Relaxed surfaces of NdRhO3 (Pnma)

Miller indices refer to the conventional cell with roughly a = 12.0 Å, b = 7.7 Å, c = 5.3 Å. A slab's termination, or an adsorbate's site, needn't be the most stable one. Unless it was free, the lattice is the bulk crystal's, which may come from another functional.

A (301) slab (32 Nd, 96 O and 32 Rh atoms), relaxed in r2SCAN+rVV10:
160
Lattice="7.6447 0 0 0 19.6372 0 0 0 29.4346" pbc="T T F"
Nd 1.911 1.224 7.981
O 4.171 0.124 8.139
O 7.296 0.124 8.139
Nd 5.734 17.788 8.142
O 5.734 15.521 8.763
O 0.407 2.773 8.948
O 3.416 2.773 8.948
Nd 5.734 1.704 9.098
O 0.257 17.237 9.067
O 3.565 17.237 9.067
Rh 3.913 15.158 9.421
Rh 7.554 15.158 9.421
Nd 5.734 11.11 9.534
O 4.164 13.13 9.476
O 7.304 13.13 9.476
O 1.911 5.197 9.574
O 1.911 14.745 9.816
O 1.911 0.122 9.895
Rh 0.053 4.566 9.913
Rh 3.77 4.566 9.913
O 5.734 8.837 9.928
O 5.734 3.861 10.05
Rh 0.002 19.077 10.097
Rh 3.82 19.077 10.097
O 5.734 18.449 10.268
Nd 1.911 12.518 10.394
O 0.239 10.592 10.46
O 3.584 10.592 10.46
Rh 3.83 8.547 10.635
Rh 7.637 8.547 10.635
O 4.086 6.459 10.848
O 7.381 6.459 10.848
Nd 1.911 16.879 10.78
Nd 1.911 2.352 10.948
O 4.193 1.196 11.098
O 7.274 1.196 11.098
Nd 5.734 13.793 11.236
O 1.911 8.211 11.296
O 4.2 15.754 11.316
O 7.268 15.754 11.316
O 0.376 3.935 11.825
O 3.446 3.935 11.825
Nd 1.911 5.943 11.786
O 5.734 11.503 11.802
O 0.326 18.441 12.054
O 3.496 18.441 12.054
Nd 5.734 2.791 12.168
O 0.424 13.178 12.228
O 3.399 13.178 12.228
Nd 5.734 17.316 12.27
Nd 5.734 6.931 12.416
Rh 3.86 11.122 12.429
Rh 7.607 11.122 12.429
O 4.171 9.088 12.508
O 7.296 9.088 12.508
O 1.911 1.163 12.892
O 1.911 15.743 12.94
Rh 3.865 0.577 13.047
Rh 7.602 0.577 13.047
O 1.911 10.797 12.972
Rh 0.055 15.012 13.237
Rh 3.767 15.012 13.237
O 5.734 4.813 13.254
O 5.734 19.508 13.269
O 5.734 14.415 13.456
Nd 1.911 8.613 13.648
O 0.334 6.552 13.676
O 3.489 6.552 13.676
Rh 0.041 4.521 13.817
Rh 3.782 4.521 13.817
Nd 1.911 17.938 14.008
O 4.192 2.421 14.053
O 7.275 2.421 14.053
Nd 1.911 12.807 14.088
O 4.162 16.776 14.235
O 7.305 16.776 14.235
Nd 5.734 9.709 14.36
O 4.215 11.672 14.443
O 7.252 11.672 14.443
O 1.911 4.123 14.489
O 5.734 7.437 14.945
O 0.393 19.525 14.991
O 3.429 19.525 14.991
Nd 1.911 1.851 15.074
O 0.34 14.421 15.199
O 3.483 14.421 15.199
Nd 5.734 18.39 15.346
O 0.37 9.138 15.382
O 3.452 9.138 15.382
Nd 5.734 13.259 15.426
Rh 3.863 7.039 15.617
Rh 7.604 7.039 15.617
Nd 5.734 2.947 15.786
O 4.156 5.008 15.759
O 7.311 5.008 15.759
O 1.911 16.782 15.979
O 1.911 6.746 16.18
O 1.911 11.689 16.166
Rh 3.878 16.185 16.197
Rh 7.589 16.185 16.197
Rh 0.043 10.983 16.388
Rh 3.78 10.983 16.388
O 5.734 0.763 16.463
O 5.734 10.397 16.543
O 5.734 15.454 16.494
O 0.349 2.472 16.926
O 3.473 2.472 16.926
Rh 0.037 0.438 17.006
Rh 3.785 0.438 17.006
Nd 1.911 4.629 17.018
Nd 1.911 13.881 17.164
O 4.246 18.019 17.207
O 7.221 18.019 17.207
Nd 1.911 8.769 17.266
O 4.148 12.756 17.38
O 7.319 12.756 17.38
O 1.911 0.056 17.632
Nd 5.734 5.617 17.649
O 4.198 7.625 17.609
O 7.269 7.625 17.609
O 5.734 3.348 18.139
O 0.377 15.443 18.119
O 3.445 15.443 18.119
Nd 1.911 17.404 18.199
O 0.37 10.364 18.337
O 3.452 10.364 18.337
Nd 5.734 9.208 18.487
O 0.264 5.101 18.586
O 3.558 5.101 18.586
Nd 5.734 14.318 18.655
Rh 0.008 3.013 18.799
Rh 3.815 3.013 18.799
O 4.061 0.968 18.975
O 7.406 0.968 18.975
Nd 5.734 18.678 19.04
O 1.911 12.748 19.167
Rh 3.824 12.12 19.338
Rh 7.643 12.12 19.338
O 1.911 7.699 19.385
O 1.911 2.722 19.507
Rh 3.875 6.994 19.522
Rh 7.592 6.994 19.522
O 5.734 11.437 19.54
O 5.734 16.452 19.618
Nd 1.911 0.449 19.9
O 5.734 6.363 19.861
Rh 0.091 16.039 20.014
Rh 3.731 16.039 20.014
O 0.341 18.067 19.958
O 3.481 18.067 19.958
Nd 1.911 9.856 20.337
O 4.08 13.959 20.368
O 7.388 13.959 20.368
O 4.229 8.787 20.487
O 7.238 8.787 20.487
O 1.911 15.676 20.672
O 0.349 11.436 21.295
O 3.474 11.436 21.295
Nd 1.911 13.409 21.292
Nd 5.734 10.336 21.454

A (001) slab (16 Nd, 48 O and 16 Rh atoms), relaxed in r2SCAN+rVV10:
80
Lattice="7.6447 0 0 0 12.1527 0 0 0 26.5184" pbc="T T F"
O 4.051 3.453 7.942
O 7.416 3.453 7.942
O 1.911 1.781 8.153
Nd 5.734 4.916 8.445
Rh 0.034 1.65 8.781
Rh 3.789 1.65 8.781
Nd 1.911 4.054 8.806
O 5.734 1.343 9.369
O 0.237 5.675 9.516
O 3.586 5.675 9.516
O 5.734 7.29 9.497
O 0.341 11.851 9.461
O 3.482 11.851 9.461
Nd 1.911 10.084 9.908
Rh 3.929 7.503 10.234
Rh 7.538 7.503 10.234
Nd 5.734 11.311 10.312
O 0.426 2.697 10.444
O 3.396 2.697 10.444
O 5.734 4.293 10.6
O 1.911 7.896 10.662
O 4.22 9.527 10.923
O 7.247 9.527 10.923
Nd 1.911 0.935 11.021
Rh 0.011 4.552 11.198
Rh 3.811 4.552 11.198
Nd 5.734 2.194 11.57
O 1.911 4.817 11.865
O 4.162 6.397 11.99
O 7.305 6.397 11.99
O 1.911 10.879 12.04
O 4.179 0.392 12.061
O 7.288 0.392 12.061
Nd 5.734 8.269 12.466
Rh 0.017 10.648 12.729
Rh 3.805 10.648 12.729
Nd 1.911 7.034 12.794
O 4.201 3.424 13.002
O 7.266 3.424 13.002
O 1.911 1.746 13.185
O 5.734 10.407 13.333
O 0.379 8.728 13.517
O 3.444 8.728 13.517
Nd 5.734 5.119 13.725
Rh 3.84 1.505 13.789
Rh 7.627 1.505 13.789
Nd 1.911 3.883 14.053
O 5.734 1.274 14.479
O 0.34 5.756 14.529
O 3.482 5.756 14.529
O 0.357 11.761 14.457
O 3.465 11.761 14.457
O 5.734 7.336 14.653
Nd 1.911 9.959 14.948
Rh 3.834 7.601 15.321
Rh 7.633 7.601 15.321
Nd 5.734 11.218 15.497
O 0.398 2.625 15.595
O 3.425 2.625 15.595
O 5.734 4.256 15.856
O 1.911 7.86 15.918
O 4.248 9.456 16.074
O 7.219 9.456 16.074
Nd 1.911 0.842 16.207
Rh 0.106 4.65 16.284
Rh 3.716 4.65 16.284
Nd 5.734 2.069 16.61
O 1.911 4.862 17.021
O 4.059 6.478 17.002
O 7.408 6.478 17.002
O 4.163 0.301 17.057
O 7.304 0.301 17.057
O 1.911 10.81 17.15
Nd 5.734 8.098 17.713
Rh 3.856 10.502 17.737
Rh 7.611 10.502 17.737
Nd 1.911 7.237 18.073
O 5.734 10.372 18.365
O 0.229 8.699 18.576
O 3.594 8.699 18.576

A (111) slab (24 Nd, 72 O and 24 Rh atoms), relaxed in r2SCAN+rVV10:
120
Lattice="9.213 0 0 2.8695 12.8799 0 0 0 28.371" pbc="T T F"
O 10.574 11.773 7.966
O 2.977 7.907 8.41
Rh 4.858 7.742 8.54
O 9.776 2.532 8.618
Nd 0.17 0.269 8.731
O 8.104 7.184 8.945
O 2.591 4.583 8.962
Nd 10.476 6.343 9.144
Nd 10.978 9.832 9.145
O 8.414 10.307 9.06
Rh 2.492 2.617 9.219
O 2.499 0.553 9.287
Rh 9.263 12.265 9.397
O 7.082 1.25 9.545
O 4.492 2.635 9.546
O 3.8 11.053 9.456
O 5.3 6.163 9.562
O 5.87 8.963 9.694
Nd 6.271 11.281 9.788
Rh 7.205 5.749 9.98
Rh 7.846 8.69 10.252
Nd 8.602 2.827 10.547
O 9.072 5.102 10.467
O 9.807 8.34 10.617
Nd 4.097 4.482 10.818
O 10.417 11.419 10.751
O 5.042 0.059 10.867
Rh 5.771 1.987 10.964
O 1.919 3.156 11.073
O 6.546 4.002 11.1
O 0.399 0.681 11.198
O 2.445 6.398 11.231
O 7.138 7.08 11.428
Nd 4.671 7.744 11.423
Rh 3.152 11.542 11.351
O 3.041 9.42 11.507
Nd 2.87 1.062 11.721
O 7.568 10.231 11.763
O 5.117 11.577 11.828
Rh 1.203 4.874 12.034
Rh 10.893 8.012 12.271
O 6.973 1.228 12.466
O 4.457 2.683 12.505
Nd 9.199 11.747 12.642
O 9.092 3.421 12.861
O 5.019 5.81 12.916
Rh 8.917 1.285 13.043
Nd 7.435 5.1 13.113
O 9.681 6.498 13.061
O 5.56 8.9 13.186
O 11.662 12.126 13.243
Nd 8.078 8.369 13.31
Rh 6.277 10.872 13.312
O 10.142 9.66 13.36
O 7.008 12.781 13.525
O 1.641 1.326 13.669
O 2.345 4.605 13.666
O 2.978 7.704 13.863
Nd 3.436 9.956 13.917
Rh 4.291 4.197 13.961
Rh 4.922 7.269 14.41
Nd 5.777 1.511 14.454
O 6.235 3.763 14.508
O 6.868 6.861 14.705
O 7.572 10.141 14.702
O 5.074 11.566 14.846
O 8.284 1.806 15.011
Rh 2.936 0.595 15.059
Nd 1.135 3.097 15.061
O 9.634 12.221 15.128
O 3.653 2.566 15.185
O 8.745 4.969 15.31
Nd 1.777 6.366 15.258
Rh 9.509 10.182 15.328
O 4.194 5.656 15.456
O 9.334 8.046 15.51
Nd 2.884 12.6 15.729
O 4.756 8.784 15.866
O 11.453 10.238 15.905
Rh 7.533 3.455 16.1
Rh 8.009 6.593 16.337
O 6.966 12.769 16.543
O 1.645 1.235 16.608
Nd 6.343 10.404 16.65
O 6.172 2.047 16.865
Nd 4.542 3.723 16.948
O 2.075 4.387 16.943
Rh 8.931 12.805 17.02
O 6.768 5.068 17.14
O 8.814 10.785 17.173
O 2.667 7.465 17.271
O 7.294 8.31 17.298
Rh 3.442 9.48 17.407
O 4.171 11.407 17.504
O 8.009 0.048 17.62
Nd 5.116 6.985 17.553
O 8.619 3.126 17.754
Nd 9.824 8.64 17.824
O 9.354 6.364 17.904
Rh 1.367 2.777 18.119
Rh 2.008 5.718 18.391
Nd 2.942 0.186 18.583
O 3.343 2.503 18.677
O 3.913 5.304 18.809
O 4.721 8.832 18.825
O 11.344 10.216 18.826
O 5.413 0.413 18.915
Rh 2.82 12.082 18.974
O 6.714 10.913 19.084
Nd 7.448 1.634 19.227
Nd 7.95 5.123 19.228
Rh 6.721 8.85 19.152
O 0.799 1.16 19.311
O 1.109 4.283 19.426
O 6.622 6.884 19.41
Nd 9.043 11.198 19.64
Rh 4.355 3.725 19.831
O 8.65 8.935 19.753
O 6.236 3.56 19.961
O 10.721 12.574 20.405

A (111) slab (24 Nd, 72 O and 24 Rh atoms), relaxed in r2SCAN+rVV10:
120
Lattice="9.213 0 0 2.8695 12.8799 0 0 0 28.371" pbc="T T F"
O 10.565 11.779 7.965
O 2.85 7.908 8.259
O 0.574 2.528 8.617
Rh 4.72 7.767 8.579
Nd 0.162 0.262 8.733
O 2.599 4.571 8.965
O 8.102 7.183 8.959
Nd 10.459 6.339 9.139
Nd 10.972 9.824 9.129
O 8.417 10.308 9.064
Rh 2.485 2.613 9.219
O 2.492 0.553 9.287
Rh 9.259 12.261 9.399
O 7.073 1.25 9.549
O 3.792 11.053 9.453
O 4.474 2.622 9.563
O 5.279 6.185 9.562
O 5.867 8.949 9.688
Nd 6.26 11.254 9.786
Rh 7.19 5.76 9.976
Rh 7.853 8.687 10.256
Nd 8.592 2.829 10.547
O 9.06 5.093 10.472
O 9.822 8.333 10.613
Nd 4.097 4.5 10.82
O 10.414 11.419 10.754
O 5.039 0.055 10.867
Rh 5.761 1.984 10.966
O 1.917 3.154 11.07
O 6.53 3.994 11.095
O 0.394 0.68 11.196
O 2.445 6.4 11.227
Rh 3.146 11.539 11.35
O 7.149 7.078 11.439
Nd 4.69 7.751 11.426
O 3.043 9.42 11.509
Nd 2.866 1.054 11.72
O 7.568 10.231 11.769
O 5.113 11.569 11.83
Rh 1.203 4.875 12.03
Rh 10.899 8.01 12.272
O 6.968 1.235 12.46
O 4.452 2.68 12.5
Nd 9.197 11.745 12.643
O 9.089 3.419 12.857
O 5.019 5.811 12.918
Rh 8.912 1.284 13.039
Nd 7.434 5.102 13.108
O 9.685 6.495 13.062
O 5.567 8.906 13.199
O 11.658 12.126 13.241
Nd 8.082 8.368 13.313
Rh 6.28 10.873 13.315
O 10.145 9.661 13.363
O 7.008 12.783 13.522
O 1.633 1.32 13.667
O 2.345 4.606 13.664
O 2.98 7.706 13.871
Nd 3.438 9.955 13.915
Rh 4.29 4.196 13.957
Rh 4.923 7.27 14.414
Nd 5.775 1.511 14.456
O 6.233 3.761 14.5
O 6.868 6.86 14.707
O 7.58 10.147 14.704
O 5.074 11.564 14.849
O 8.281 1.806 15.008
Rh 2.933 0.594 15.056
Nd 1.131 3.099 15.058
O 9.637 12.221 15.13
O 3.646 2.561 15.172
O 8.741 4.971 15.309
Nd 1.779 6.365 15.263
Rh 9.514 10.183 15.332
O 4.194 5.655 15.453
O 9.337 8.047 15.515
Nd 2.886 12.602 15.728
O 4.761 8.787 15.871
O 11.458 10.232 15.911
Rh 7.527 3.456 16.099
Rh 8.01 6.592 16.341
O 6.97 12.777 16.541
O 1.645 1.236 16.602
Nd 6.347 10.413 16.652
O 6.17 2.047 16.862
Nd 4.523 3.715 16.945
O 2.064 4.388 16.932
Rh 8.937 12.808 17.021
O 6.768 5.067 17.144
O 8.819 10.786 17.175
O 2.682 7.472 17.276
O 7.296 8.313 17.301
Rh 3.452 9.483 17.405
O 4.174 11.412 17.504
O 8.012 0.048 17.617
Nd 5.116 6.967 17.551
O 8.604 3.134 17.759
Nd 9.833 8.637 17.824
O 9.366 6.374 17.899
Rh 1.36 2.78 18.115
Rh 2.023 5.707 18.395
Nd 2.953 0.213 18.585
O 3.346 2.517 18.683
O 3.934 5.281 18.809
O 4.739 8.845 18.808
O 11.353 10.217 18.822
O 5.421 0.414 18.918
Rh 2.824 12.086 18.972
O 6.721 10.914 19.084
Nd 7.454 1.642 19.242
Nd 7.967 5.127 19.232
Rh 6.728 8.853 19.152
O 0.796 1.159 19.307
O 1.111 4.284 19.412
O 6.614 6.895 19.406
Nd 9.051 11.204 19.638
Rh 4.493 3.7 19.792
O 8.639 8.938 19.754
O 6.363 3.559 20.112
O 10.731 12.568 20.406

A (100) slab (8 Nd, 24 O and 8 Rh atoms), relaxed in r2SCAN+rVV10:
40
Lattice="5.1417 0 0 0 7.6447 0 0 0 26.9751" pbc="T T F"
O 3.861 3.97 7.905
O 3.861 7.497 7.905
Nd 4.865 1.911 8.393
O 1.741 5.734 8.7
Rh 2.302 3.893 9.055
Rh 2.302 7.574 9.055
O 2.782 1.911 9.223
Nd 4.641 5.734 9.282
O 0.427 0.401 10.1
O 0.427 3.421 10.1
O 2.945 4.163 10.929
O 2.945 7.304 10.929
Nd 1.823 1.911 11.364
O 0.129 5.734 11.569
Rh 4.704 0.024 11.945
Rh 4.704 3.799 11.945
O 4.025 1.911 12.262
Nd 2.2 5.734 12.546
O 1.235 0.339 13.155
O 1.235 3.483 13.155
O 3.906 4.161 13.82
O 3.906 7.306 13.82
Nd 2.942 1.911 14.429
O 1.117 5.734 14.713
Rh 0.438 3.846 15.03
Rh 0.438 7.621 15.03
O 5.013 1.911 15.406
Nd 3.319 5.734 15.611
O 2.197 0.34 16.046
O 2.197 3.482 16.046
O 4.715 4.223 16.875
O 4.715 7.244 16.875
Nd 0.5 1.911 17.693
O 2.36 5.734 17.753
Rh 2.84 0.071 17.92
Rh 2.84 3.751 17.92
O 3.4 1.911 18.275
Nd 0.276 5.734 18.582
O 1.281 0.148 19.07
O 1.281 3.675 19.07

A (011) slab (24 Nd, 72 O and 24 Rh atoms), relaxed in r2SCAN+rVV10:
120
Lattice="9.213 0 0 0 12.1527 0 0 0 28.5329" pbc="T T F"
O 0.619 1.113 7.853
O 5.225 4.963 7.853
Rh 2.53 1.397 8.418
Rh 7.136 4.68 8.418
O 3.097 8.514 8.54
O 7.703 9.715 8.54
O 4.495 1.727 8.749
O 9.102 4.349 8.749
Nd 4.795 7.007 8.763
Nd 0.189 11.222 8.763
O 7.097 0.357 9.19
O 2.49 5.719 9.19
O 7.149 6.417 9.222
O 2.542 11.812 9.222
Nd 8.708 2.188 9.54
Nd 4.102 3.888 9.54
Rh 1.841 7.503 9.706
Rh 6.448 10.726 9.706
O 1.982 2.658 9.891
O 6.588 3.418 9.891
O 5.616 8.748 10.115
O 1.01 9.482 10.115
Rh 5.802 1.511 10.293
Rh 1.196 4.565 10.293
Nd 8.121 8.234 10.336
Nd 3.515 9.995 10.336
O 0.41 0.329 10.921
O 5.017 5.747 10.921
O 0.477 6.38 10.876
O 5.084 11.849 10.876
O 2.951 7.912 11.277
O 7.557 10.317 11.277
Nd 2.873 0.917 11.384
Nd 7.48 5.159 11.384
O 4.501 2.648 11.591
O 9.107 3.428 11.591
Rh 4.911 7.616 11.777
Rh 0.304 10.613 11.777
O 6.974 1.263 11.979
O 2.368 4.814 11.979
O 6.861 7.362 12.218
O 2.254 10.867 12.218
Rh 8.912 1.501 12.477
Rh 4.305 4.575 12.477
O 0.146 8.704 12.658
O 4.753 9.525 12.658
Nd 1.742 6.979 12.98
Nd 6.348 11.25 12.98
O 1.64 1.738 13.111
O 6.246 4.339 13.111
O 4.189 6.444 13.343
O 8.796 11.785 13.343
O 4.146 0.358 13.451
O 8.752 5.719 13.451
Nd 5.778 2.203 13.79
Nd 1.172 3.873 13.79
Rh 8.002 7.599 13.856
Rh 3.396 10.63 13.856
O 8.294 2.634 14.172
O 3.688 3.442 14.172
O 2.656 8.71 14.361
O 7.262 9.519 14.361
Rh 2.947 1.523 14.677
Rh 7.554 4.553 14.677
Nd 5.172 8.28 14.742
Nd 0.565 9.949 14.742
O 6.804 6.434 15.082
O 2.198 11.795 15.082
O 6.76 0.367 15.19
O 2.154 5.709 15.19
O 0.097 7.814 15.422
O 4.704 10.415 15.422
Nd 9.208 0.903 15.553
Nd 4.601 5.174 15.553
O 1.591 2.628 15.875
O 6.197 3.448 15.875
Rh 2.038 7.577 16.056
Rh 6.645 10.652 16.056
O 4.089 1.286 16.315
O 8.696 4.79 16.315
O 3.976 7.339 16.554
O 8.582 10.89 16.554
Rh 6.039 1.54 16.756
Rh 1.433 4.536 16.756
O 6.449 8.725 16.942
O 1.843 9.504 16.942
Nd 8.077 6.994 17.149
Nd 3.47 11.235 17.149
O 7.999 1.835 17.256
O 3.393 4.241 17.256
O 1.326 6.405 17.612
O 5.933 11.824 17.612
O 1.259 0.304 17.657
O 5.866 5.773 17.657
Nd 2.829 2.157 18.197
Nd 7.435 3.919 18.197
Rh 5.148 7.588 18.24
Rh 0.541 10.642 18.24
O 5.334 2.671 18.418
O 0.727 3.405 18.418
O 8.968 8.735 18.642
O 4.362 9.494 18.642
Rh 9.108 1.427 18.827
Rh 4.502 4.65 18.827
Nd 2.242 8.265 18.993
Nd 6.848 9.964 18.993
O 3.801 0.34 19.311
O 8.408 5.736 19.311
O 3.853 6.434 19.343
O 8.46 11.796 19.343
Nd 6.154 0.931 19.77
Nd 1.548 5.146 19.77
O 6.455 7.803 19.784
O 1.848 10.426 19.784
O 7.853 2.437 19.993
O 3.247 3.639 19.993
Rh 8.42 7.473 20.115
Rh 3.814 10.756 20.115
O 1.118 7.189 20.68
O 5.725 11.04 20.68

A (100) slab (16 Nd, 48 O and 16 Rh atoms), relaxed in r2SCAN+rVV10 with the first 46 atoms held:
80
Lattice="5.1417 0 0 0 7.6447 0 0 0 39.1278" pbc="T T F"
Nd 2.246 5.734 12.56
O 1.235 0.339 13.139
O 1.235 3.483 13.139
O 3.906 4.161 13.836
O 3.906 7.306 13.836
Nd 2.895 1.911 14.415
O 1.157 5.734 14.743
Rh 0.453 3.856 15.005
Rh 0.453 7.611 15.005
O 5.004 1.911 15.257
Nd 3.326 5.734 15.673
O 2.213 0.391 16.123
O 2.213 3.431 16.123
O 4.784 4.213 16.929
O 4.784 7.254 16.929
Nd 0.756 1.911 17.378
O 2.433 5.734 17.794
Rh 3.024 0.034 18.046
Rh 3.024 3.788 18.046
O 3.728 1.911 18.308
Nd 0.324 5.734 18.637
O 1.335 0.339 19.215
O 1.335 3.483 19.215
O 3.806 4.161 19.913
O 3.806 7.306 19.913
Nd 4.817 1.911 20.491
O 1.414 5.734 20.82
Rh 2.118 3.856 21.082
Rh 2.118 7.611 21.082
O 2.708 1.911 21.334
Nd 4.386 5.734 21.749
O 0.358 0.391 22.199
O 0.358 3.431 22.199
O 2.928 4.213 23.005
O 2.928 7.254 23.005
Nd 1.815 1.911 23.455
O 0.137 5.734 23.871
Rh 4.688 0.034 24.123
Rh 4.688 3.788 24.123
O 3.985 1.911 24.384
Nd 2.246 5.734 24.713
O 1.235 0.339 25.291
O 1.235 3.483 25.291
O 3.906 4.161 25.989
O 3.906 7.306 25.989
Nd 2.895 1.911 26.567
O 3.862 3.975 7.909
O 3.862 7.492 7.909
Nd 4.862 1.911 8.392
O 1.735 5.734 8.695
Rh 2.298 3.898 9.05
Rh 2.298 7.569 9.05
O 2.77 1.911 9.203
Nd 4.641 5.734 9.304
O 0.422 0.4 10.101
O 0.422 3.422 10.101
O 2.946 4.171 10.923
O 2.946 7.296 10.923
Nd 1.824 1.911 11.347
O 0.151 5.734 11.593
Rh 4.703 0.024 11.945
Rh 4.703 3.798 11.945
O 4.014 1.911 12.244
O 1.128 5.734 26.884
Rh 0.439 3.846 27.182
Rh 0.439 7.621 27.182
O 4.991 1.911 27.535
Nd 3.318 5.734 27.781
O 2.195 0.348 28.205
O 2.195 3.474 28.205
O 4.72 4.222 29.027
O 4.72 7.245 29.027
Nd 0.5 1.911 29.824
O 2.372 5.734 29.925
Rh 2.844 0.076 30.078
Rh 2.844 3.747 30.078
O 3.407 1.911 30.433
Nd 0.279 5.734 30.736
O 1.279 0.152 31.219
O 1.279 3.67 31.219
